Relaxed structures from a DFT study of the S vacancy at the I2 stacking fault on (0001) in CdS (P63mc)

They can include metastable forms and reference structures, such as a clean host or a free molecule. Learned potentials proposed many of the starting structures, and made any amorphous part.

A guest at one site (Cd96S95), relaxed in r2SCAN:
191
Lattice="12.4917 -7.2121 0 0 14.4242 0 -2.082 -1.202 27.0713" pbc="T T T"
S 0.066 0.039 2.411
S 4.101 0.039 2.41
S 2.084 3.534 2.412
S 6.232 -3.594 2.527
S 10.401 -3.599 2.523
S 8.313 0.01 2.527
S 6.257 3.613 2.523
S 10.427 3.618 2.527
S 0.003 7.195 2.527
S 4.164 7.195 2.527
S 8.346 7.222 2.527
S 2.084 10.808 2.523
Cd 10.46 -6.017 3.309
Cd 4.149 -2.355 3.309
Cd 6.198 1.195 3.309
Cd 10.411 1.203 3.348
Cd 0.034 4.772 3.309
Cd 4.133 4.772 3.309
Cd 6.247 8.416 3.348
Cd 0.018 12.069 3.309
Cd 8.321 -2.397 3.362
Cd 2.084 1.204 3.44
Cd 8.338 4.815 3.362
Cd 2.084 8.406 3.362
S 10.426 -6.015 5.873
S 4.164 -2.386 5.873
S 8.33 -2.402 5.912
S 6.233 1.197 5.873
S 10.411 1.203 5.902
S 0.015 4.8 5.873
S 4.153 4.801 5.873
S 8.328 4.809 5.913
S 2.084 8.417 5.913
S 6.246 8.416 5.902
S 0.003 12.038 5.873
S 2.084 1.204 5.959
Cd 6.236 -3.6 6.732
Cd 10.423 -3.611 6.724
Cd 8.319 0.01 6.735
Cd 6.235 3.6 6.724
Cd 10.423 3.612 6.731
Cd 0 7.202 6.732
Cd 4.167 7.201 6.735
Cd 8.339 7.222 6.731
Cd 2.084 10.833 6.724
Cd -0.011 -0.005 6.769
Cd 4.178 -0.005 6.769
Cd 2.084 3.622 6.769
S 6.244 -3.604 9.288
S 10.412 -3.604 9.283
S -0.001 0 9.315
S 4.17 0 9.315
S 8.326 0.005 9.293
S 2.085 3.612 9.315
S 6.245 3.606 9.283
S 10.416 3.607 9.288
S 0 7.21 9.289
S 4.167 7.209 9.293
S 8.331 7.218 9.288
S 2.084 10.82 9.283
Cd 10.406 -6.002 10.142
Cd 4.164 -2.41 10.142
Cd 8.328 -2.402 10.128
Cd 2.085 1.204 10.144
Cd 6.252 1.21 10.149
Cd 10.412 1.203 10.133
Cd -0.006 4.812 10.142
Cd 4.174 4.81 10.149
Cd 8.33 4.81 10.121
Cd 2.083 8.414 10.128
Cd 6.248 8.416 10.133
Cd 0.004 12.014 10.142
S 10.408 -6.005 12.695
S 4.165 -2.406 12.695
S 8.326 -2.403 12.688
S 2.085 1.205 12.699
S 6.249 1.209 12.703
S 10.414 1.202 12.692
S -0.001 4.811 12.695
S 4.171 4.809 12.703
S 8.33 4.81 12.679
S 2.081 8.413 12.688
S 6.247 8.419 12.692
S 0.003 12.017 12.695
Cd 8.328 -4.804 13.548
Cd 2.084 -1.202 13.537
Cd 6.246 -1.199 13.539
Cd 10.406 -1.203 13.54
Cd 0.001 2.406 13.537
Cd 8.337 2.411 13.54
Cd 2.084 6.009 13.539
Cd 6.256 6.016 13.54
Cd 10.41 6.011 13.529
Cd 0.003 9.615 13.548
Cd 4.161 9.614 13.54
Cd 4.164 2.405 13.555
S 8.334 -4.809 16.105
S 2.082 -1.2 16.09
S 6.239 -1.196 16.095
S 10.409 -1.21 16.096
S 0.001 2.404 16.09
S 4.161 2.403 16.11
S 8.339 2.411 16.096
S 2.084 6.002 16.095
S 6.258 6.017 16.096
S 10.413 6.012 16.084
S 0.002 9.622 16.105
S 4.157 9.62 16.096
Cd 6.245 -3.604 16.931
Cd 0.001 0.001 16.933
Cd 8.328 0.003 16.929
Cd 6.25 3.609 16.931
Cd 0.001 7.211 16.931
Cd 4.166 7.212 16.929
Cd 10.42 -3.612 16.959
Cd 4.154 -0.004 16.96
Cd 2.073 3.6 16.96
Cd 10.415 3.621 16.959
Cd 8.343 7.21 16.959
Cd 2.082 10.831 16.959
S 6.247 -3.605 19.484
S 10.44 -3.624 19.515
S 0.001 0.001 19.483
S 4.135 -0.014 19.516
S 8.329 0.002 19.483
S 2.054 3.589 19.516
S 6.248 3.608 19.485
S 10.414 3.642 19.515
S 0.001 7.213 19.484
S 4.166 7.213 19.483
S 8.361 7.198 19.515
S 2.081 10.854 19.515
Cd 8.331 -4.808 20.314
Cd 6.242 -1.196 20.319
Cd 10.41 -1.208 20.318
Cd 4.164 2.405 20.314
Cd 8.337 2.409 20.319
Cd 2.084 6.004 20.319
Cd 6.254 6.016 20.319
Cd 0.002 9.619 20.314
Cd 4.159 9.62 20.318
Cd 2.042 -1.177 20.424
Cd 0.001 2.357 20.424
Cd 10.453 6.036 20.425
S 8.323 -4.803 22.864
S 6.232 -1.186 22.872
S 10.406 -1.221 22.872
S 4.173 2.41 22.863
S 8.35 2.411 22.872
S 2.089 5.991 22.872
S 6.263 6.027 22.872
S 0.002 9.61 22.864
S 4.145 9.623 22.872
S 1.978 -1.14 22.989
S 0.002 2.283 22.989
S 10.517 6.073 22.989
Cd 6.239 -3.6 23.682
Cd 10.422 -3.627 23.701
Cd 4.14 0.004 23.701
Cd 8.33 0.002 23.708
Cd 2.073 3.585 23.701
Cd 6.257 3.613 23.682
Cd 10.426 3.628 23.701
Cd 0.002 7.203 23.682
Cd 4.166 7.214 23.708
Cd 8.355 7.216 23.701
Cd 2.069 10.84 23.701
Cd 0.002 0.001 24.278
S 6.233 -3.596 26.231
S 4.042 -0.007 26.25
S -2.012 3.506 26.25
S 2.015 3.506 26.25
S 6.262 3.616 26.231
S 0.001 7.197 26.231
S 2.03 -3.494 26.25
S 8.329 0.001 26.259
S 10.465 3.718 26.25
S 4.166 7.214 26.259
S 8.452 7.205 26.25
Cd -1.733 -1 26.907
Cd 1.734 -0.999 26.905
Cd 0.002 2.005 26.907
Cd 4.114 -4.763 27.049
Cd 8.321 -4.802 27.044
Cd 6.184 -1.178 27.049
Cd 4.174 2.41 27.044
Cd 8.38 2.449 27.049
Cd -2.069 5.946 27.049
Cd 2.072 5.946 27.049
Cd 6.31 6.035 27.049
Cd 0.002 9.608 27.044
